Relaxed surfaces of SiZnSe (Pmn21)

Miller indices refer to the conventional cell with roughly a = 3.9 Å, b = 11.9 Å, c = 5.6 Å. A slab's termination, or an adsorbate's site, needn't be the most stable one. Unless it was free, the lattice is the bulk crystal's, which may come from another functional.

A (010) slab (4 Se, 4 Si and 4 Zn atoms), relaxed in r2SCAN with the first 4 atoms held:
12
Lattice="3.9235 0 0 0 5.6064 0 0 0 23.8606" pbc="T T F"
Si 0 1.495 10.847
Si 1.962 2.826 10.803
Zn 0 5.599 12.683
Se 1.962 4.042 12.855
Se 0 1.136 6.874
Zn 1.962 2.482 7.494
Si 0 0.048 8.978
Si 1.962 4.317 8.979
Se 0 1.196 14.845
Zn 1.962 2.636 14.96
Zn 0 5.02 16.412
Se 1.962 3.869 17.053

A (010) slab (4 Se, 4 Si and 4 Zn atoms), relaxed in r2SCAN:
12
Lattice="3.9235 0 0 0 5.6064 0 0 0 23.8644" pbc="T T F"
Se 1.962 3.925 6.789
Zn 0 5.074 7.455
Se 0 1.323 9.019
Zn 1.962 2.929 9.053
Si 1.962 4.36 10.968
Si 0 0.09 11.07
Si 1.962 2.893 12.795
Si 0 1.557 12.896
Zn 0 0.125 14.812
Se 1.962 4.126 14.846
Zn 1.962 2.271 16.409
Se 0 1.122 17.075
